Relaxed structures from a DFT study of an O vacancy near the interface of SiO2 on the polar faces of 4H-SiC

They can include metastable forms and reference structures, such as a clean host or a free molecule. Learned potentials proposed many of the starting structures, and made any amorphous part.

A periodic cell (C182H16O125Si240), relaxed in HSE06:
563
Lattice="10.6704 11.089 0 -11.524 11.089 0 -0.8096 0.6209 25.9901" pbc="T T T"
C 4.061 4.632 0.506
C 3.631 15.721 0.514
C -7.929 7.624 0.637
C 3.167 7.621 0.632
C 0.973 5.296 0.733
C -4.944 6.861 0.714
C 6.157 6.863 0.713
C -2.827 9.032 0.708
C 8.274 9.033 0.712
C -3.559 12.134 0.747
C 7.537 12.135 0.745
C -6.586 12.72 0.667
C 4.509 12.721 0.657
C 0.543 16.389 0.736
C 1.889 2.38 0.775
C -1.081 3.05 0.802
C -1.908 6.067 0.803
C 0.183 8.289 0.813
C -5.791 9.817 0.793
C 5.306 9.816 0.789
C -8.777 10.561 0.773
C 2.318 10.559 0.77
C -0.673 11.202 0.78
C 10.427 11.203 0.779
C 1.46 13.469 0.774
C -1.509 14.141 0.806
C -4.49 14.978 0.792
C 6.605 14.979 0.789
C -2.339 17.157 0.817
C -0.243 19.379 0.817
Si 2.754 5.849 1.179
Si -7.894 13.986 1.244
Si 3.201 13.985 1.244
Si 2.325 16.94 1.182
Si -6.222 8.086 1.342
Si 4.875 8.085 1.338
Si -4.063 10.326 1.285
Si 7.034 10.327 1.282
Si -5.788 16.217 1.301
Si 5.308 16.217 1.303
Si 0.609 3.578 1.399
Si -2.358 4.32 1.395
Si -0.225 6.583 1.442
Si -3.243 7.32 1.351
Si 1.895 8.817 1.351
Si -1.117 9.499 1.385
Si -7.061 11.042 1.376
Si 4.034 11.042 1.37
Si 1.033 11.749 1.392
Si -10.063 11.751 1.394
Si -4.925 13.264 1.367
Si 6.17 13.264 1.362
Si 0.181 14.668 1.399
Si -2.786 15.409 1.403
Si -0.652 17.674 1.448
Si -3.669 18.412 1.358
Si 1.469 19.908 1.355
Si -1.542 20.59 1.387
Si -1.891 12.454 1.513
Si 9.207 12.454 1.51
C 2.751 5.842 3.13
C 2.323 16.932 3.132
C -3.221 7.319 3.235
C -6.221 8.073 3.225
C 4.876 8.072 3.222
C 1.904 8.805 3.238
C -4.064 10.313 3.201
C 7.033 10.313 3.199
C 4.034 11.036 3.248
C -4.929 13.24 3.249
C 6.167 13.241 3.246
C -7.903 13.987 3.17
C 3.193 13.987 3.17
C -5.797 16.2 3.201
C 5.299 16.201 3.203
C -3.649 18.409 3.24
C 1.479 19.895 3.241
C 0.619 3.608 3.274
C -2.362 4.359 3.267
C -0.221 6.571 3.295
C -1.099 9.521 3.266
C -7.062 11.036 3.253
C -10.055 11.757 3.271
C 1.041 11.756 3.27
C -1.922 12.477 3.345
C 9.175 12.477 3.343
C 0.192 14.698 3.275
C -2.789 15.446 3.273
C -0.649 17.661 3.299
C -1.525 20.611 3.268
Si 2.342 4.126 3.828
Si 4.447 6.341 3.827
Si -4.506 8.571 3.84
Si 6.59 8.573 3.839
Si 4.881 14.477 3.849
Si 1.914 15.215 3.828
Si 4.02 17.431 3.829
Si 0.21 1.895 3.929
Si -0.653 4.844 3.897
Si -3.661 5.596 3.857
Si 1.497 7.071 3.855
Si -1.517 7.804 3.892
Si -7.491 9.307 3.873
Si 3.605 9.307 3.869
Si 0.617 10.025 3.885
Si -2.373 10.75 3.907
Si 8.724 10.751 3.905
Si -5.354 11.518 3.871
Si 5.743 11.519 3.867
Si -8.339 12.268 3.864
Si 2.757 12.268 3.862
Si -0.217 12.984 3.93
Si -3.226 13.723 3.9
Si 7.871 13.724 3.895
Si -6.215 14.477 3.85
Si -1.08 15.933 3.9
Si -4.088 16.685 3.859
Si 1.07 18.162 3.858
Si -1.944 18.894 3.894
Si 0.191 21.115 3.887
C 2.342 4.126 5.738
C -3.657 5.598 5.749
C 4.451 6.345 5.73
C 1.492 7.074 5.749
C -4.509 8.567 5.739
C 6.587 8.567 5.737
C -6.213 14.471 5.749
C 4.884 14.471 5.748
C 1.915 15.216 5.738
C -4.085 16.686 5.749
C 4.025 17.434 5.732
C 0.2 1.898 5.801
C -0.656 4.85 5.774
C -1.515 7.808 5.773
C -7.491 9.305 5.766
C 3.605 9.306 5.762
C 0.618 10.03 5.778
C -2.376 10.755 5.786
C 8.722 10.756 5.784
C -5.356 11.507 5.761
C 5.741 11.507 5.757
C -8.341 12.263 5.765
C 2.755 12.263 5.763
C -0.228 12.987 5.801
C -3.229 13.722 5.777
C 7.868 13.723 5.774
C -1.083 15.94 5.776
C 1.066 18.164 5.752
C -1.941 18.898 5.774
C 0.193 21.12 5.78
Si 0.639 3.63 6.383
Si -2.372 4.363 6.375
Si 2.761 5.845 6.384
Si -0.218 6.58 6.372
Si -3.235 7.33 6.366
Si -6.214 8.069 6.375
Si 4.882 8.068 6.371
Si 1.905 8.799 6.39
Si -1.09 9.532 6.403
Si -4.084 10.278 6.402
Si 7.013 10.279 6.397
Si -7.062 11.027 6.396
Si 4.035 11.028 6.391
Si -10.043 11.758 6.408
Si 1.053 11.758 6.406
Si -1.948 12.485 6.391
Si 9.15 12.486 6.388
Si -4.941 13.227 6.383
Si 6.157 13.228 6.379
Si -7.912 13.983 6.391
Si 3.184 13.983 6.389
Si 0.212 14.719 6.384
Si -2.799 15.451 6.376
Si -5.797 16.202 6.362
Si 5.301 16.202 6.362
Si 2.335 16.934 6.386
Si -0.644 17.669 6.373
Si -3.662 18.418 6.363
Si 1.48 19.888 6.394
Si -1.515 20.622 6.402
C -0.215 6.585 8.247
C -3.238 7.338 8.241
C -5.8 16.204 8.244
C 5.297 16.205 8.245
C -0.64 17.674 8.247
C -3.665 18.425 8.237
C 0.643 3.631 8.26
C -2.369 4.361 8.252
C 2.757 5.844 8.28
C -6.213 8.068 8.27
C 4.884 8.067 8.264
C -9.192 8.8 8.283
C 1.904 8.8 8.279
C -1.09 9.538 8.287
C -4.087 10.283 8.293
C 7.012 10.283 8.287
C -7.065 11.024 8.292
C 4.032 11.024 8.286
C -10.046 11.762 8.296
C 1.05 11.762 8.294
C -1.951 12.482 8.261
C 9.148 12.483 8.259
C -4.946 13.217 8.264
C 6.152 13.218 8.26
C -7.912 13.977 8.289
C 3.185 13.977 8.286
C 0.216 14.72 8.26
C -2.796 15.449 8.252
C 2.331 16.934 8.282
C -1.514 20.628 8.284
Si -1.059 3.109 8.85
Si -1.937 6.12 8.826
Si -4.535 14.949 8.838
Si 6.562 14.95 8.836
Si -2.364 17.207 8.824
Si 1.05 5.35 8.911
Si -4.936 6.835 8.892
Si -7.91 7.569 8.919
Si 3.186 7.569 8.915
Si 0.195 8.304 8.903
Si -2.806 9.051 8.911
Si -5.791 9.788 8.929
Si 5.306 9.787 8.92
Si -8.767 10.526 8.92
Si 2.329 10.525 8.915
Si -11.763 11.27 8.91
Si -0.667 11.269 8.911
Si -3.653 12.009 8.923
Si 7.445 12.01 8.916
Si -6.643 12.743 8.945
Si 4.454 12.744 8.94
Si -9.616 13.493 8.927
Si 1.481 13.493 8.925
Si -1.486 14.197 8.85
Si -7.493 15.7 8.918
Si 3.605 15.7 8.918
Si 0.624 16.438 8.912
Si -5.362 17.924 8.887
Si -0.231 19.393 8.902
Si -3.23 20.138 8.902
C -1.047 3.097 10.709
C -1.94 6.126 10.673
C -1.474 14.185 10.709
C -4.545 14.938 10.687
C 6.553 14.94 10.685
C -2.365 17.212 10.67
C 1.048 5.346 10.819
C -4.935 6.834 10.787
C -7.907 7.57 10.823
C 3.189 7.572 10.818
C 0.189 8.299 10.791
C -2.811 9.054 10.808
C -5.793 9.788 10.835
C 5.306 9.788 10.821
C -8.772 10.528 10.808
C 2.324 10.527 10.802
C -11.767 11.278 10.8
C -0.672 11.278 10.8
C -3.65 12.016 10.833
C 7.448 12.015 10.825
C -9.619 13.502 10.832
C 1.479 13.502 10.829
C -7.489 15.701 10.823
C 3.609 15.701 10.823
C 0.623 16.434 10.818
C -5.362 17.923 10.781
C -0.236 19.387 10.79
C -3.231 20.138 10.794
C -6.647 12.742 10.874
C 4.45 12.742 10.867
Si -2.369 4.358 11.09
Si -2.795 15.446 11.09
Si -5.329 5.096 11.389
Si 2.76 5.848 11.45
Si -0.263 6.565 11.396
Si -3.221 7.304 11.392
Si -9.204 8.802 11.418
Si 1.892 8.803 11.417
Si -1.089 9.548 11.398
Si 7.017 10.283 11.436
Si -10.055 11.769 11.411
Si 1.042 11.768 11.406
Si -5.756 16.185 11.385
Si -0.688 17.652 11.393
Si -3.645 18.391 11.383
Si -1.514 20.635 11.393
Si -1.514 1.429 11.454
Si 0.6 3.626 11.457
Si -6.2 8.063 11.469
Si 4.897 8.066 11.457
Si -4.089 10.29 11.461
Si -7.079 11.002 11.491
Si 4.018 11.001 11.477
Si -1.94 12.519 11.457
Si -4.923 13.256 11.46
Si 6.175 13.256 11.451
Si -7.926 13.993 11.502
Si 3.171 13.993 11.499
Si 0.174 14.713 11.455
Si 2.335 16.935 11.454
C -2.363 4.342 12.813
C -2.789 15.429 12.812
C -5.284 5.083 13.268
C -0.292 6.535 13.295
C -3.204 7.275 13.287
C -9.225 8.797 13.291
C 1.872 8.799 13.29
C -1.089 9.563 13.265
C 7.016 10.282 13.323
C -10.052 11.771 13.269
C 1.045 11.77 13.262
C -5.711 16.176 13.262
C -0.717 17.622 13.291
C -3.627 18.361 13.276
C -1.512 20.649 13.261
C -1.52 1.455 13.429
C 0.559 3.63 13.409
C 2.78 5.863 13.352
C -6.183 8.058 13.41
C 4.914 8.063 13.394
C -4.098 10.298 13.361
C -7.088 10.983 13.416
C 4.014 10.982 13.398
C -1.946 12.547 13.431
C -4.909 13.273 13.393
C 6.189 13.269 13.383
C 0.133 14.718 13.406
C 2.354 16.949 13.357
C -7.945 14.014 13.464
C 3.152 14.012 13.459
Si -0.909 4.796 13.841
Si -3.464 5.44 13.79
Si -1.507 7.819 13.845
Si -1.335 15.884 13.84
Si -3.889 16.53 13.785
Si -1.933 18.904 13.839
Si -2.747 2.885 13.872
Si -6.546 6.299 13.922
Si 4.552 6.308 13.906
Si 1.415 7.075 13.89
Si -10.485 10.047 13.879
Si 0.611 10.05 13.882
Si -2.376 10.783 13.935
Si 8.724 10.775 13.928
Si -3.173 13.975 13.875
Si 0.988 18.161 13.89
Si 0.217 1.877 13.992
Si 2.244 4.201 14.036
Si -4.441 8.533 13.971
Si 6.659 8.529 13.952
Si -7.551 9.214 14.036
Si 3.55 9.218 14.029
Si -5.385 11.542 14.02
Si 5.737 11.518 13.961
Si -8.37 12.241 13.97
Si 2.729 12.238 13.959
Si -0.206 12.966 13.989
Si -6.18 14.513 13.96
Si 4.917 14.507 13.961
Si 1.816 15.285 14.038
C -2.383 4.41 15.129
C -2.807 15.502 15.129
H 1.257 7.142 15.337
H 0.823 18.23 15.336
O 4.803 6.192 15.533
O -1.562 7.949 15.475
O -10.431 10.215 15.523
O 0.666 10.218 15.526
O -1.989 19.029 15.468
O -6.308 6.163 15.55
O -4.108 8.571 15.601
O 6.986 8.558 15.582
O 3.322 8.937 15.646
O -2.36 10.52 15.562
O 8.73 10.506 15.558
O 5.624 11.516 15.576
O -5.597 11.644 15.638
O -8.579 12.131 15.609
O 2.521 12.118 15.588
O -0.001 12.75 15.648
O -6.018 14.736 15.591
O 5.077 14.723 15.591
O 0.417 1.658 15.652
O 2.001 4.485 15.652
O -7.786 8.931 15.651
O 1.565 15.562 15.655
Si -2.608 9.012 16.126
Si -3.044 20.084 16.12
H -2.4 4.449 16.213
Si -10.01 11.632 16.216
Si 1.097 11.636 16.217
H -2.823 15.544 16.214
Si -6.322 16.042 16.5
Si 4.754 16.008 16.522
H -1.167 12.837 17.043
H -0.701 1.753 17.089
Si 2.409 5.138 17.085
O 2.425 6.752 17.084
Si -8.041 8.227 17.105
Si 3.067 8.245 17.107
Si 5.783 11.823 17.139
Si 1.963 16.215 17.091
O 1.98 17.829 17.079
Si -5.477 11.939 17.233
O 7.019 12.843 17.305
O -4.145 12.862 17.362
O -7.623 15.695 17.386
O 3.448 15.671 17.408
O -5.232 16.399 17.628
O -4.826 5.277 17.653
O -2.342 8.959 17.691
O 4.456 12.545 17.737
O -2.786 20.012 17.688
O -6.588 8.138 17.789
O 4.52 8.178 17.795
O -9.884 11.482 17.815
O 1.219 11.496 17.817
O -1.089 1.528 17.943
O -5.231 10.448 17.886
O 6.053 10.394 17.862
O -1.554 12.59 17.891
O -9.026 9.09 18.058
O 2.076 9.101 18.057
O 1.545 4.551 18.316
O 1.074 15.663 18.323
O -2.388 3.775 18.447
Si -2.941 13.218 18.377
Si 8.171 13.24 18.363
O -2.793 14.838 18.501
Si -5.58 9.054 18.643
Si 5.565 9.057 18.641
O -2.154 6.485 18.698
O -2.595 17.54 18.699
Si -2.718 7.993 18.925
Si -9.64 10.305 18.932
Si 1.475 10.322 18.934
Si -6.853 13.19 18.878
Si -3.149 19.047 18.928
O -4.328 8.102 19.011
O -4.758 19.147 19.045
Si 4.131 13.302 19.135
O -8.419 13.644 19.108
O -5.948 14.47 19.247
Si -5.629 16.05 19.204
Si -5.191 5.024 19.253
O 2.573 13.696 19.275
Si -2.369 5.053 19.444
O 5.067 14.565 19.404
Si -2.829 16.13 19.476
Si 1.99 3.626 19.59
Si 1.462 14.794 19.648
O -0.38 21.088 19.642
O 0.067 10.015 19.653
H -6.711 16.881 19.721
H -6.223 5.928 19.751
O -3.318 12.512 19.782
O 7.734 12.568 19.769
O -6.3 9.439 20.028
O 4.854 9.547 19.991
O 0.639 2.916 20.147
O -3.833 5.193 20.123
O -6.505 12.131 20.053
O -4.309 16.258 20.118
O -8.612 10.655 20.154
O 2.51 10.661 20.155
O 0.112 14.082 20.187
O -2.06 8.59 20.259
O 4.539 12.246 20.276
O -2.476 19.638 20.256
O -1.228 4.783 20.548
Si -7.048 10.733 20.618
O -1.736 15.923 20.639
Si 4.059 10.764 20.667
O 2.518 4.574 20.834
Si -0.997 9.665 20.817
Si -1.45 20.75 20.803
O 2.009 15.747 20.869
Si -0.431 3.534 21.215
O 9.21 10.94 21.281
O -1.831 10.951 21.34
Si -2.827 12.232 21.285
Si 8.253 12.247 21.258
Si -0.932 14.674 21.288
O -1.486 2.419 21.687
O 1.105 6.641 21.724
O -1.963 13.531 21.737
O 0.629 17.783 21.763
O -0.21 8.955 22.043
Si 1.719 5.187 22.119
O -0.673 20.095 22.065
O 4.532 10.69 22.216
O -6.595 10.763 22.17
O -4.162 12.03 22.203
O 6.935 12.048 22.203
Si 1.231 16.332 22.172
O 0.475 4.162 22.42
O -0.006 15.3 22.482
Si 0.242 7.576 22.73
Si -0.229 18.721 22.763
Si -5.468 11.538 23.049
Si 5.638 11.54 23.059
O -1.079 6.739 23.197
O -1.546 17.875 23.226
O 2.573 5.45 23.47
O 2.108 16.584 23.509
O 4.806 12.663 23.841
O -6.279 12.651 23.863
O 1.186 7.872 24.017
O 0.724 19.014 24.044
O -2.26 4.456 24.128
O -2.69 15.55 24.131
O 3.684 14.786 24.241
O -1.343 2.029 24.331
O -6.026 5.992 24.328
O -7.16 8.188 24.285
O -4.414 8.232 24.312
O 3.946 8.195 24.287
O 2.361 10.103 24.343
O -4.943 10.621 24.258
O 6.181 10.661 24.288
O -1.763 13.125 24.341
O -7.359 14.784 24.26
O -6.439 17.089 24.323
O -4.842 19.341 24.305
O -8.712 10.12 24.352
O -2.393 10.385 24.359
O -11.089 11.26 24.352
O -0.004 11.251 24.353
O -8.881 12.676 24.388
O 2.209 12.659 24.381
O -2.801 21.463 24.361
Si -1.484 5.864 24.485
Si -1.929 16.965 24.495
Si -7.828 16.255 24.606
Si 3.249 16.261 24.617
Si -5.782 7.512 24.839
Si 5.324 7.519 24.838
Si -8.656 8.566 24.777
Si 2.444 8.551 24.77
Si -3.788 9.672 24.841
Si 7.321 9.68 24.848
Si -7.426 13.288 24.774
Si 3.657 13.289 24.762
Si -9.59 11.329 24.922
Si 1.497 11.317 24.919
Si -1.467 11.632 24.909
Si 9.638 11.631 24.906
Si -2.297 3.118 25.069
Si -2.724 14.211 25.073
O -0.083 5.652 25.313
O -0.523 16.755 25.315
O -2.512 6.769 25.363
O -4.069 13.226 25.363
O 7.023 13.232 25.361
O -2.966 17.853 25.376
H 0.996 3.01 25.671
H -0.648 8.865 25.709
H 4.467 10.449 25.687
H -6.629 10.451 25.69
H 0.568 14.098 25.67
H -5.269 15.583 25.688
H 5.823 15.586 25.685
H -1.073 19.954 25.713
